Relaxed structures from a DFT study of W on Sc's site in ScAl7N8 (Cm)

They can include metastable forms and reference structures, such as a clean host or a free molecule. Learned potentials proposed many of the starting structures, and made any amorphous part.

A periodic cell (Al56N64Sc7W, charge +2, atomic moments summing to 0.9 μB), relaxed in r2SCAN:
128
Lattice="-10.0372 -6.3218 -0.0035 10.0372 -6.3218 0.0035 0.0141 -6.3218 10.9645" pbc="T T T"
N -2.938 -9.489 0.001
N 1.995 -9.482 0.015
N -8.123 -6.321 0.023
Al -4.966 -6.322 0.027
N -3.023 -6.322 0.014
Sc 0 -6.322 0.003
Al 5.028 -6.322 0.028
N 7.017 -6.321 0.023
W 9.984 -6.321 0.036
N -2.938 -3.155 0
N 1.995 -3.161 0.015
Al -2.527 -11.048 0.945
N -0.536 -11.02 0.911
Al -2.457 -7.917 0.946
Al 7.511 -7.917 0.948
Al -2.457 -4.727 0.946
N -0.537 -1.623 0.909
Al 2.547 -11.043 0.978
N -0.573 -8.011 0.983
Al -7.49 -7.921 0.974
Al 2.564 -7.879 0.951
N -5.629 -7.792 0.979
N 4.451 -7.817 0.987
N -5.629 -4.851 0.978
Al 2.564 -4.764 0.951
N 4.451 -4.826 0.987
N -0.573 -4.632 0.983
N -3.068 -11.077 2.748
Al -4.989 -7.878 2.745
N -3.08 -7.887 2.747
Al 0.044 -7.918 2.745
Al -4.988 -4.765 2.744
N -3.079 -4.756 2.747
Al 0.044 -4.725 2.745
Al -4.989 -11.08 2.752
Al 0.044 -11.047 2.787
N 1.931 -11.046 2.761
Al -9.993 -7.917 2.783
N -8.107 -7.92 2.757
N 1.949 -7.916 2.755
Al 5.049 -7.885 2.755
N 6.969 -7.888 2.752
N 1.949 -4.727 2.755
N -0.63 -9.49 3.518
N -5.65 -6.321 3.539
N 4.399 -6.322 3.546
N -0.63 -3.153 3.517
N -0.523 -12.643 3.641
Al 2.514 -12.644 3.649
Al -2.517 -9.477 3.639
Al 7.521 -9.488 3.642
Al 2.513 -6.322 3.645
Al -2.443 -12.643 3.659
Al -7.454 -9.493 3.667
N -5.537 -9.479 3.657
Al 2.584 -9.472 3.671
N 4.5 -9.486 3.66
Al -2.441 -6.322 3.657
N -0.519 -6.321 3.661
N -2.946 -12.643 5.475
Al 0.042 -12.644 5.51
N 1.99 -12.644 5.496
Sc 5.016 -12.643 5.479
N -7.982 -9.485 5.483
Al -4.976 -9.483 5.509
N -3.018 -9.482 5.496
Sc -0.018 -9.467 5.474
N 2.055 -9.481 5.486
Al 5.061 -9.482 5.512
N 7.019 -9.483 5.499
N -2.946 -6.322 5.481
Al 0.045 -6.322 5.514
N 1.994 -6.322 5.501
Sc 5.017 -6.322 5.485
Sc -0.019 -3.177 5.474
Al -2.458 -14.207 6.424
Al 2.559 -14.24 6.425
Al -2.458 -11.08 6.424
Al 7.573 -11.08 6.429
Al -7.477 -11.049 6.421
Al 2.559 -11.048 6.426
Al -2.464 -7.885 6.425
Al 2.56 -7.917 6.424
N -0.571 -14.136 6.458
N -0.57 -11.151 6.458
N -5.596 -10.969 6.473
N 4.444 -10.968 6.47
N -5.593 -7.997 6.466
N 4.441 -7.996 6.476
N -0.579 -7.793 6.499
N -0.579 -4.85 6.499
Al -4.98 -14.24 8.229
N -3.072 -14.236 8.238
Al 0.047 -14.197 8.215
N 1.952 -14.209 8.239
N -8.091 -11.079 8.248
N -3.072 -11.051 8.238
Al 0.047 -11.091 8.215
N 1.952 -11.078 8.239
Al -9.979 -11.05 8.225
Al -4.98 -11.047 8.229
Al 5.054 -11.041 8.226
N 6.971 -11.05 8.245
Al -4.983 -7.924 8.222
N -3.066 -7.916 8.241
Al 0.058 -7.916 8.229
N 1.946 -7.887 8.251
N -0.607 -12.644 9.03
N -5.629 -9.483 9.029
N 4.409 -9.482 9.032
Al -2.429 -15.799 9.132
N -0.508 -15.8 9.138
Al 2.533 -15.797 9.118
Al -7.457 -12.644 9.11
Al -2.492 -12.644 9.116
Al 2.599 -12.644 9.135
N 4.523 -12.644 9.145
Al 7.471 -12.644 9.126
Al -2.429 -9.489 9.132
N -0.508 -9.487 9.137
Al 2.533 -9.491 9.118
N -0.614 -6.322 9.142
N -5.554 -12.644 9.163
Al 0.084 -15.756 10.945
Al 0.083 -9.531 10.945
Sc -5.008 -15.789 10.959
N 2.088 -12.643 10.961
Sc -5.008 -9.497 10.959

A periodic cell (Al28N32Sc3W, charge +3), relaxed in HSE06:
64
Lattice="-5.0116 6.3218 5.4805 5.0116 6.3218 -5.4805 -5.0257 6.3218 -5.484" pbc="T T T"
Al 0.048 11.069 -8.155
N -0.625 9.51 -7.441
Al -2.506 9.495 -7.338
Al -2.457 12.643 -7.299
N -0.53 12.643 -7.295
W -5.006 6.323 -5.48
Al 0.009 6.321 -5.464
N 1.963 6.321 -5.466
Al -4.953 9.532 -5.508
N -3.03 9.485 -5.472
Sc -0.023 9.494 -5.491
N 2.06 9.463 -5.475
N -2.976 12.643 -5.485
Al -4.953 15.754 -5.507
N -3.03 15.802 -5.472
N -5.555 7.855 -4.582
N -5.555 17.433 -4.583
N -0.61 7.808 -4.515
Al 2.462 7.904 -4.543
Al -2.462 7.962 -4.496
N -5.598 10.935 -4.498
Al -2.47 11.098 -4.534
N -0.582 11.162 -4.466
Al -2.47 14.189 -4.534
N -5.598 14.351 -4.498
N -3.082 4.727 -2.724
Al 0.026 4.777 -2.741
N 1.947 4.758 -2.741
Al -4.964 7.896 -2.674
N -3.082 7.915 -2.724
Al 0.026 7.865 -2.741
N 1.947 7.885 -2.741
Al -4.984 11.028 -2.741
Al 0.061 11.015 -2.749
N -3.064 11.059 -2.716
N -3.064 14.228 -2.716
Al -4.984 14.259 -2.74
N -5.636 9.454 -1.96
N -0.614 6.321 -1.925
Al -7.518 9.47 -1.857
Al -7.441 12.643 -1.922
Al -2.438 3.153 -1.817
N -0.519 3.168 -1.827
Al -2.492 6.321 -1.832
Al -2.438 9.489 -1.818
N -0.519 9.475 -1.827
N -5.555 12.643 -1.826
Al -2.599 12.643 -1.829
N -0.565 12.643 -1.765
Al -4.966 6.322 0.049
N -3.013 6.321 0.021
Sc -0.018 6.321 0.015
Sc -5.035 9.471 -0.011
N -2.952 9.502 0.005
N -8.151 12.643 -0.005
Al -2.457 4.715 0.934
Al -2.458 7.928 0.934
Al -2.549 11.061 0.937
N -5.594 7.803 1.015
Al -7.473 11.003 0.984
N -5.622 11.157 0.966
Al -4.95 7.95 2.732
N -3.069 4.751 2.759
N -3.069 7.892 2.759

A periodic cell (Al28N32Sc3W, charge +2, net moment 1 μB), relaxed in HSE06:
64
Lattice="-5.0116 6.3218 5.4805 5.0116 6.3218 -5.4805 -5.0257 6.3218 -5.484" pbc="T T T"
Al 0.042 11.056 -8.179
N -0.628 9.502 -7.437
Al -2.51 9.488 -7.334
Al -2.453 12.643 -7.307
N -0.53 12.643 -7.313
N -3.105 6.322 -5.461
Al 0.028 6.322 -5.46
N 1.996 6.321 -5.46
Al -4.951 9.534 -5.502
N -3.021 9.486 -5.471
Sc -0.024 9.493 -5.488
N 2.058 9.472 -5.475
N -2.967 12.643 -5.488
Al -4.951 15.753 -5.503
N -3.021 15.801 -5.471
W 4.978 6.322 -5.446
N -5.55 7.934 -4.58
N -5.55 17.353 -4.581
N -0.602 7.806 -4.515
Al -2.47 7.923 -4.51
Al 2.497 7.918 -4.54
N -5.601 10.954 -4.499
Al -2.469 11.092 -4.534
N -0.583 11.163 -4.472
Al -2.469 14.195 -4.534
N -5.601 14.333 -4.499
N -3.082 4.725 -2.723
Al 0.026 4.771 -2.745
N 1.947 4.756 -2.739
Al -4.97 7.909 -2.698
N -3.082 7.918 -2.723
Al 0.026 7.872 -2.745
N 1.947 7.887 -2.739
Al -4.99 11.038 -2.738
Al 0.051 11.05 -2.736
N -3.075 11.055 -2.72
Al -4.99 14.248 -2.738
N -3.075 14.232 -2.72
N -5.639 9.463 -1.957
N -0.617 6.321 -1.932
Al -7.522 9.476 -1.854
Al -7.465 12.643 -1.858
Al -2.438 3.155 -1.821
N -0.518 3.167 -1.832
Al -2.499 6.321 -1.837
Al -2.438 9.488 -1.821
N -0.518 9.476 -1.832
N -5.556 12.643 -1.816
Al -2.564 12.643 -1.84
N -0.61 12.643 -1.813
Al -4.972 6.321 0.039
N -3.021 6.321 0.017
Sc -0.01 6.321 0.004
Sc -5.036 9.472 -0.007
N -2.954 9.493 0.006
Al -2.461 4.724 0.942
Al -2.461 7.919 0.942
Al -2.515 11.047 0.941
N -5.594 7.802 1.009
Al -7.481 11.042 0.971
N -5.613 11.159 0.966
Al -4.961 7.915 2.744
N -3.07 4.756 2.764
N -3.07 7.887 2.764

A periodic cell (Al28N32Sc3W, charge +1, net moment 2 μB), relaxed in HSE06:
64
Lattice="-5.0116 6.3218 5.4805 5.0116 6.3218 -5.4805 -5.0257 6.3218 -5.484" pbc="T T T"
Al 0.046 11.045 -8.19
N -0.629 9.492 -7.423
Al -2.513 9.484 -7.33
Al -2.445 12.643 -7.308
N -0.522 12.643 -7.312
N -3.09 6.321 -5.474
Al 0.037 6.321 -5.454
N 2.033 6.322 -5.463
Al -4.96 9.508 -5.474
N -3.024 9.482 -5.469
Sc -0.021 9.484 -5.483
N 2.055 9.481 -5.481
Sc -5.027 12.643 -5.479
N -2.96 12.643 -5.485
Al -4.96 15.779 -5.474
N -3.024 15.804 -5.469
N -0.595 7.805 -4.508
Al -2.485 7.885 -4.539
Al 2.53 7.934 -4.53
N -5.575 7.972 -4.515
N -5.601 10.964 -4.5
Al -2.467 11.082 -4.538
N -0.582 11.157 -4.488
Al -2.467 14.205 -4.538
N -5.602 14.323 -4.501
N -5.575 17.314 -4.514
N -3.071 4.726 -2.724
Al 0.025 4.767 -2.74
N 1.941 4.755 -2.73
Al -4.965 7.919 -2.71
N -3.071 7.916 -2.726
Al 0.025 7.877 -2.741
N 1.941 7.888 -2.73
Al -4.995 11.041 -2.736
N -3.08 11.054 -2.725
Al 0.052 11.056 -2.746
Al -4.996 14.246 -2.737
N -3.08 14.234 -2.725
N -0.615 6.322 -1.926
N -5.641 9.473 -1.944
Al -2.536 12.644 -1.857
N -0.603 12.643 -1.906
Al -2.436 3.156 -1.825
N -0.516 3.16 -1.823
Al -2.498 6.321 -1.842
Al -7.525 9.48 -1.849
Al -2.436 9.486 -1.826
N -0.516 9.483 -1.824
Al -7.474 12.643 -1.821
N -5.548 12.643 -1.812
Al -4.976 6.322 0.03
N -3.023 6.322 0.013
Sc -5.033 9.481 -0.004
N -2.957 9.485 -0.001
W -0.143 12.641 -0.005
Al -2.46 4.728 0.942
Al -2.461 7.916 0.942
Al -7.496 11.079 0.943
N -5.594 7.809 0.993
Al -2.48 11.031 0.951
N -5.607 11.159 0.973
Al -4.96 7.909 2.734
N -3.066 4.757 2.759
N -3.066 7.886 2.759

A periodic cell (Al28N32Sc3W, net moment 3 μB), relaxed in HSE06:
64
Lattice="-5.0116 6.3218 5.4805 5.0116 6.3218 -5.4805 -5.0257 6.3218 -5.484" pbc="T T T"
Al 0.033 11.06 -8.178
N -0.614 9.494 -7.399
Al -2.499 9.488 -7.316
Al -2.428 12.645 -7.303
N -0.51 12.647 -7.283
N -2.925 6.348 -5.48
Al 0.029 6.326 -5.467
N 1.969 6.318 -5.476
Al -4.969 9.458 -5.466
N -3.015 9.493 -5.463
Sc 0.015 9.489 -5.461
N 2.087 9.47 -5.489
N -2.949 12.647 -5.482
Sc -5.019 12.661 -5.485
N -2.986 15.795 -5.478
Al -4.95 15.873 -5.504
Al 2.594 7.89 -4.559
N -0.578 7.811 -4.508
N -5.551 7.916 -4.549
Al -2.457 7.916 -4.529
N -5.575 10.964 -4.52
Al -2.444 11.089 -4.533
N -0.555 11.157 -4.462
Al -2.453 14.206 -4.541
N -5.58 14.356 -4.518
N -5.635 17.327 -4.448
Al -4.971 7.896 -2.767
Al 0.047 7.871 -2.75
Al -4.972 11.037 -2.757
Al -4.982 14.268 -2.753
N -3.069 4.732 -2.738
Al 0.038 4.766 -2.734
N 1.943 4.756 -2.713
N -3.067 7.917 -2.729
N 1.965 7.881 -2.742
N -3.062 11.056 -2.725
Al 0.071 11.079 -2.665
N -3.076 14.251 -2.735
N -5.617 9.467 -1.97
N -0.608 6.32 -1.936
N -0.524 9.445 -1.851
Al -7.499 9.476 -1.865
Al -7.43 12.633 -1.855
N -0.646 12.699 -1.934
Al -2.422 3.162 -1.832
N -0.507 3.173 -1.833
Al -2.491 6.329 -1.849
Al -2.428 9.481 -1.828
N -5.52 12.647 -1.847
Al -2.542 12.661 -1.845
W 0.11 12.442 -0.12
Al -4.959 6.322 0.049
N -3.001 6.326 0.012
Sc -5.026 9.476 -0.027
N -2.956 9.496 -0.002
Al -2.432 4.719 0.926
Al -2.438 7.935 0.934
Al -7.457 11.063 0.932
N -5.578 7.817 0.989
Al -2.5 11.061 0.952
N -5.578 11.15 0.974
N -3.026 4.749 2.732
Al -4.963 7.924 2.736
N -3.054 7.891 2.758

A periodic cell (Al28N32Sc3W, charge -1), relaxed in HSE06:
64
Lattice="-5.0116 6.3218 5.4805 5.0116 6.3218 -5.4805 -5.0257 6.3218 -5.484" pbc="T T T"
Al 0.081 11.035 -8.196
N -0.605 9.482 -7.403
Al -2.489 9.496 -7.337
Al -2.412 12.643 -7.344
N -0.493 12.643 -7.306
N -3.16 6.321 -5.465
Al 0.03 6.322 -5.46
W 4.552 6.322 -5.467
Al -4.925 9.506 -5.466
N -2.995 9.504 -5.481
Sc 0.002 9.454 -5.469
N 2.074 9.47 -5.475
Sc -4.983 12.643 -5.49
N -2.915 12.643 -5.497
Al -4.925 15.78 -5.466
N -2.995 15.782 -5.482
Al -2.542 7.858 -4.552
N -0.633 7.795 -4.501
Al 2.631 7.888 -4.545
N -5.521 8.083 -4.456
N -5.579 10.989 -4.506
Al -2.433 11.081 -4.539
N -0.549 11.144 -4.496
Al -2.433 14.205 -4.539
N -5.579 14.298 -4.506
N -5.52 17.204 -4.456
Al 0.032 4.766 -2.753
Al 0.032 7.876 -2.753
N -3.039 4.721 -2.696
N 1.947 4.758 -2.74
Al -4.931 7.93 -2.716
N -3.039 7.922 -2.697
N 1.947 7.884 -2.74
Al -4.991 11.05 -2.733
N -3.078 11.048 -2.738
Al 0.077 11.074 -2.733
Al -4.991 14.236 -2.733
N -3.078 14.238 -2.738
N -0.617 12.644 -2.006
N -0.598 6.321 -1.926
Al -7.5 9.468 -1.857
N -5.616 9.483 -1.923
Al -2.496 12.643 -1.857
Al -2.414 3.141 -1.812
N -0.495 3.16 -1.826
Al -2.48 6.322 -1.833
Al -2.414 9.502 -1.812
N -0.495 9.483 -1.827
Al -7.524 12.643 -1.776
N -5.582 12.643 -1.817
Al -4.956 6.321 0.032
N -3.007 6.321 0.022
Sc -5.01 9.511 0.011
N -2.938 9.495 0.006
N -3.062 12.643 -0.023
Al -2.437 4.716 0.94
Al -2.437 7.926 0.94
Al -7.554 11.107 0.928
Al -2.38 11.077 0.935
N -5.56 7.821 0.984
N -5.644 11.169 0.98
Al -4.935 7.891 2.747
N -3.041 4.743 2.753
N -3.041 7.9 2.753

A periodic cell (Al28N32Sc3W, charge -2, net moment 5 μB), relaxed in HSE06:
64
Lattice="-5.0116 6.3218 5.4805 5.0116 6.3218 -5.4805 -5.0257 6.3218 -5.484" pbc="T T T"
Al 0.004 11.107 -8.276
N -0.641 9.513 -7.435
Al -2.521 9.489 -7.336
Al -2.466 12.644 -7.289
N -0.554 12.644 -7.257
Al -2.521 15.799 -7.336
W -4.708 6.322 -5.477
Al -0.133 6.322 -5.467
N 1.826 6.322 -5.466
Al -4.99 9.374 -5.477
N -3.011 9.51 -5.462
Sc -0.057 9.514 -5.483
N 2.002 9.477 -5.493
N -2.983 12.644 -5.462
N -3.011 15.779 -5.462
Al -4.99 15.914 -5.477
Al 2.467 7.88 -4.553
Al -2.478 7.9 -4.535
N -0.577 7.859 -4.472
N -5.728 7.958 -4.502
N -5.605 10.935 -4.54
Al -2.471 11.091 -4.512
Al -2.471 14.197 -4.512
N -5.605 14.353 -4.54
N -5.728 17.33 -4.502
N -0.585 11.165 -4.444
Al -5.008 7.86 -2.796
Al -5.015 11.015 -2.767
Al -5.015 14.273 -2.768
N -3.086 4.715 -2.714
Al 0.004 4.75 -2.718
N 1.904 4.765 -2.703
N -3.087 7.93 -2.714
Al 0.004 7.894 -2.718
N 1.904 7.88 -2.703
N -3.117 11.041 -2.725
N -3.117 14.247 -2.725
Al 0.021 11.117 -2.632
N -5.653 9.454 -1.955
Al -2.53 6.322 -1.855
N -0.645 6.322 -1.925
Al -7.457 12.644 -1.877
N -5.534 12.644 -1.91
N -0.743 12.644 -1.889
Al -2.464 3.152 -1.819
N -0.554 3.167 -1.821
Al -2.464 9.492 -1.819
N -0.554 9.477 -1.821
Al -2.587 12.644 -1.802
N -3.027 6.322 0.012
Sc -0.026 6.322 0.007
Sc -5.068 9.453 -0.003
N -3.01 9.489 -0.012
N -7.618 12.644 -0.034
Al -4.989 6.322 0.068
Al -2.465 4.698 0.921
Al -2.465 7.947 0.921
Al -7.49 11.067 0.946
Al -2.545 11.086 0.927
N -5.597 7.801 1.037
N -5.589 11.107 1.008
N -3.066 4.742 2.721
N -3.066 7.902 2.721
Al -4.991 7.85 2.849

A periodic cell (Al28N32Sc3W, charge -3), relaxed in HSE06:
64
Lattice="-5.0116 6.3218 5.4805 5.0116 6.3218 -5.4805 -5.0257 6.3218 -5.484" pbc="T T T"
Al 0.014 11.096 -8.217
N -0.614 9.54 -7.382
Al -2.482 9.52 -7.321
Al -2.43 12.644 -7.269
N -0.52 12.644 -7.212
Al -0.129 6.322 -5.458
Al -4.952 9.264 -5.534
N 2.049 9.433 -5.497
N -2.982 9.498 -5.456
Sc -5.015 12.644 -5.471
N -2.982 15.791 -5.456
Al -4.953 16.024 -5.534
N -2.885 6.322 -5.39
N 1.8 6.322 -5.414
Sc -0.02 9.498 -5.44
N -2.938 12.644 -5.443
N -5.554 10.9 -4.584
N -5.554 14.388 -4.584
N -0.61 7.832 -4.476
N -5.617 7.875 -4.454
Al -2.502 7.884 -4.526
Al 2.557 7.856 -4.536
Al -2.452 11.083 -4.478
Al -2.452 14.205 -4.478
N -5.618 17.413 -4.454
N -0.544 11.154 -4.395
Al -5.101 10.999 -2.773
Al -5.101 14.289 -2.773
N -3.096 4.735 -2.704
Al 0.02 4.778 -2.731
N 1.933 4.786 -2.701
Al -4.997 7.871 -2.736
N -3.096 7.91 -2.704
Al 0.02 7.866 -2.731
N 1.933 7.858 -2.701
N -3.2 11.009 -2.735
N -3.2 14.279 -2.735
Al 0.156 11.065 -2.572
N -1.08 12.643 -2.028
N -0.565 3.237 -1.861
N -0.626 6.322 -1.918
N -5.626 9.426 -1.901
N -0.565 9.407 -1.861
N -5.565 12.644 -1.863
Al -2.46 3.149 -1.838
Al -2.508 6.322 -1.842
Al -7.494 9.446 -1.841
Al -2.46 9.496 -1.838
Al -7.755 12.644 -1.805
Al -2.872 12.644 -1.809
W -0.048 12.644 -0.555
N -2.992 6.322 0.021
Sc -5.032 9.468 0.041
N -2.963 9.534 -0.017
Al -4.958 6.322 0.123
Al -2.396 4.668 0.887
Al -2.397 7.977 0.887
Al -2.455 11.111 0.944
Al -7.514 11.083 0.955
N -5.622 11.135 1.004
N -5.556 7.812 1.086
N -2.929 4.641 2.658
N -2.929 8.003 2.658
Al -4.855 7.901 2.909

A periodic cell (Al28N32Sc3W, charge -1, net moment 2 μB), relaxed in HSE06:
64
Lattice="-5.0116 6.3218 5.4805 5.0116 6.3218 -5.4805 -5.0257 6.3218 -5.484" pbc="T T T"
Al -0.014 11.103 -8.258
N -0.633 9.517 -7.44
Al -2.518 9.508 -7.337
Al -2.459 12.654 -7.294
N -0.539 12.654 -7.26
Al -2.52 15.8 -7.336
Al -0.08 6.331 -5.47
N 1.846 6.332 -5.473
Al -4.99 9.349 -5.467
N -3.009 9.535 -5.47
Sc -0.031 9.521 -5.489
N 2.03 9.471 -5.49
N -2.981 12.654 -5.472
N -3.014 15.776 -5.469
Al -4.993 15.953 -5.467
Al 2.503 7.867 -4.55
N -5.686 7.864 -4.515
N -0.587 7.858 -4.487
Al -2.463 7.965 -4.532
N -5.591 10.925 -4.536
Al -2.466 11.11 -4.525
N -0.578 11.178 -4.453
Al -2.467 14.199 -4.526
N -5.59 14.38 -4.535
N -5.678 17.446 -4.518
Al -5.028 7.883 -2.778
Al -4.983 11.024 -2.772
Al -4.982 14.283 -2.771
N -3.097 4.731 -2.731
Al 0.018 4.763 -2.723
N 1.915 4.776 -2.713
N -3.099 7.932 -2.731
Al 0.016 7.9 -2.724
N 1.912 7.888 -2.711
N -3.082 11.06 -2.724
Al 0.025 11.109 -2.667
N -3.082 14.248 -2.724
N -5.646 9.469 -1.957
Al -7.402 12.652 -1.957
Al -2.524 6.332 -1.859
N -0.641 6.332 -1.932
N -5.518 12.654 -1.906
Al -2.451 3.163 -1.822
N -0.539 3.173 -1.823
Al -2.45 9.501 -1.824
N -0.54 9.492 -1.824
Al -2.542 12.654 -1.791
N -0.66 12.655 -1.836
N -7.65 12.644 -0.052
W -9.533 12.659 -0.096
N -3.01 6.332 0.011
Sc -0.025 6.331 0.005
Sc -5.035 9.464 -0.009
N -2.976 9.515 -0.01
Al -4.971 6.332 0.059
Al -2.449 4.699 0.914
Al -2.448 7.963 0.914
Al -2.503 11.12 0.929
N -5.589 7.809 1.027
Al -7.466 11.015 0.952
N -5.593 11.123 0.994
N -3.062 4.749 2.719
N -3.061 7.915 2.72
Al -4.987 7.879 2.813

A periodic cell (Al28N32Sc3W, charge -2, net moment 1 μB), relaxed in HSE06:
64
Lattice="-5.0116 6.3218 5.4805 5.0116 6.3218 -5.4805 -5.0257 6.3218 -5.484" pbc="T T T"
Al 0.011 11.091 -8.219
N -0.625 9.527 -7.394
Al -2.497 9.513 -7.323
Al -2.439 12.644 -7.28
Al -2.498 15.776 -7.322
N -0.527 12.644 -7.232
Al -0.097 6.322 -5.452
Al -4.973 9.326 -5.492
N 2.056 9.437 -5.486
N -3.009 9.489 -5.458
Sc -0.015 9.483 -5.459
Sc -5.026 12.643 -5.469
N -2.952 12.644 -5.454
N -3.009 15.799 -5.457
Al -4.974 15.96 -5.491
N -2.911 6.322 -5.379
N 1.833 6.322 -5.432
N -5.574 10.916 -4.556
N -5.573 14.371 -4.556
N -0.612 7.828 -4.475
N -5.597 7.868 -4.474
Al -2.502 7.889 -4.509
Al 2.565 7.858 -4.533
Al -2.467 11.08 -4.499
Al -2.466 14.208 -4.498
N -5.596 17.419 -4.474
N -0.562 11.146 -4.439
Al -5.08 11.013 -2.758
Al -5.08 14.275 -2.758
N -3.096 4.728 -2.693
Al 0.02 4.775 -2.726
N 1.931 4.78 -2.708
Al -5.001 7.876 -2.738
N -3.096 7.916 -2.693
Al 0.019 7.87 -2.726
N 1.93 7.866 -2.707
N -3.172 11.025 -2.73
Al 0.106 11.053 -2.651
N -3.172 14.263 -2.729
N -0.959 12.642 -2.052
N -0.629 6.323 -1.913
N -5.637 9.44 -1.912
Al -2.457 3.149 -1.827
N -0.551 3.212 -1.842
Al -2.512 6.322 -1.835
N -0.551 9.434 -1.842
Al -2.458 9.496 -1.828
Al -7.677 12.646 -1.799
N -5.595 12.644 -1.849
Al -2.778 12.644 -1.813
N -3.004 6.322 0.028
Sc -5.026 9.483 0.022
N -2.955 9.53 -0.006
Al -4.97 6.322 0.089
Al -2.42 4.679 0.908
Al -2.42 7.965 0.907
Al -2.445 11.108 0.947
N -5.573 7.82 1.044
Al -7.513 11.077 0.972
N -5.624 11.138 1.005
N -2.988 4.667 2.685
N -2.985 7.98 2.683
Al -4.903 7.913 2.833
W -4.984 6.324 4.968

A periodic cell (Al28N32Sc3W, charge -2, net moment 3 μB), relaxed in HSE06:
64
Lattice="-5.0116 6.3218 5.4805 5.0116 6.3218 -5.4805 -5.0257 6.3218 -5.484" pbc="T T T"
Al 0.01 11.07 -8.224
N -0.638 9.514 -7.403
Al -2.514 9.492 -7.331
Al -2.443 12.644 -7.288
N -0.531 12.644 -7.268
Al -2.514 15.796 -7.331
Al -0.084 6.322 -5.455
Al -4.975 9.383 -5.488
N 2.052 9.447 -5.494
N -3.013 9.491 -5.459
Sc -0.015 9.493 -5.466
Sc -5.029 12.644 -5.477
N -2.958 12.644 -5.465
N -3.013 15.797 -5.459
Al -4.975 15.905 -5.488
N 1.87 6.322 -5.447
N -2.839 6.322 -5.329
N -5.591 14.351 -4.55
N -0.585 7.838 -4.473
N -5.604 7.921 -4.489
Al -2.472 7.906 -4.496
Al 2.551 7.878 -4.541
N -5.591 10.937 -4.55
Al -2.464 11.083 -4.508
N -0.569 11.149 -4.462
Al -2.464 14.205 -4.508
N -5.604 17.367 -4.489
Al -5.08 11.03 -2.753
Al -5.08 14.258 -2.753
N -3.096 4.719 -2.694
Al 0.024 4.757 -2.723
N 1.934 4.773 -2.71
Al -5.002 7.896 -2.744
N -3.096 7.925 -2.695
Al 0.024 7.887 -2.723
N 1.934 7.872 -2.71
N -3.176 11.028 -2.739
N -3.175 14.26 -2.739
Al 0.065 11.125 -2.631
N -0.913 12.644 -2.053
N -0.627 6.322 -1.924
N -5.65 9.452 -1.923
Al -2.458 3.139 -1.831
N -0.55 3.181 -1.838
Al -2.514 6.322 -1.844
Al -2.458 9.505 -1.831
N -0.55 9.464 -1.838
Al -7.691 12.644 -1.764
N -5.608 12.644 -1.84
Al -2.714 12.644 -1.837
N -3.019 6.322 0.012
Sc -5.027 9.473 0.014
N -2.96 9.519 -0.014
Al -4.982 6.322 0.067
Al -2.442 4.693 0.91
Al -2.442 7.951 0.91
Al -2.461 11.088 0.94
N -5.581 7.817 1.019
Al -7.483 11.06 0.984
N -5.597 11.129 1.007
N -3.019 4.69 2.684
N -3.018 7.955 2.683
Al -4.947 7.841 2.85
W -4.908 6.323 5.148

A periodic cell (Al28N32Sc3W, net moment 1 μB), relaxed in HSE06:
64
Lattice="-5.0116 6.3218 5.4805 5.0116 6.3218 -5.4805 -5.0257 6.3218 -5.484" pbc="T T T"
Al 0.078 11.044 -8.209
N -0.606 9.49 -7.422
Al -2.49 9.487 -7.338
Al -2.419 12.643 -7.32
N -0.498 12.642 -7.31
Al 0.062 6.32 -5.456
N 2.056 6.324 -5.47
Al -4.93 9.486 -5.465
N -2.997 9.487 -5.476
Sc -0.003 9.468 -5.487
N 2.071 9.485 -5.49
Sc -4.994 12.643 -5.486
N -2.927 12.642 -5.49
Al -4.929 15.803 -5.466
N -2.996 15.796 -5.477
Al -2.501 7.857 -4.562
N -0.594 7.798 -4.509
Al 2.577 7.945 -4.534
N -5.562 8.02 -4.463
N -5.575 10.97 -4.511
Al -2.439 11.077 -4.544
N -0.554 11.146 -4.5
Al -2.437 14.208 -4.545
N -5.575 14.318 -4.513
N -5.536 17.278 -4.487
Al 0.085 11.05 -2.752
N -3.039 4.725 -2.717
Al 0.041 4.764 -2.749
N 1.957 4.758 -2.736
Al -4.935 7.922 -2.71
N -3.041 7.915 -2.721
Al 0.037 7.876 -2.747
N 1.951 7.887 -2.73
Al -4.985 11.041 -2.74
N -3.072 11.048 -2.738
Al -4.984 14.245 -2.744
N -3.069 14.239 -2.738
N -0.608 12.63 -1.995
N -0.593 6.319 -1.927
Al -7.501 9.478 -1.854
N -5.617 9.477 -1.933
Al -2.516 12.646 -1.877
Al -2.409 3.152 -1.828
N -0.491 3.153 -1.825
Al -2.475 6.32 -1.844
Al -2.413 9.489 -1.83
N -0.495 9.483 -1.828
Al -7.482 12.645 -1.794
N -5.538 12.644 -1.814
W -0.309 12.681 -0.066
Al -4.955 6.321 0.026
N -3.003 6.323 0.012
Sc -5.01 9.497 0.001
N -2.935 9.488 -0.01
N -8.125 12.641 -0.003
Al -2.434 4.726 0.933
Al -2.433 7.921 0.932
Al -2.406 11.032 0.943
Al -7.517 11.103 0.923
N -5.563 7.816 0.985
N -5.607 11.166 0.973
N -3.035 4.752 2.746
Al -4.925 7.9 2.735
N -3.034 7.89 2.745
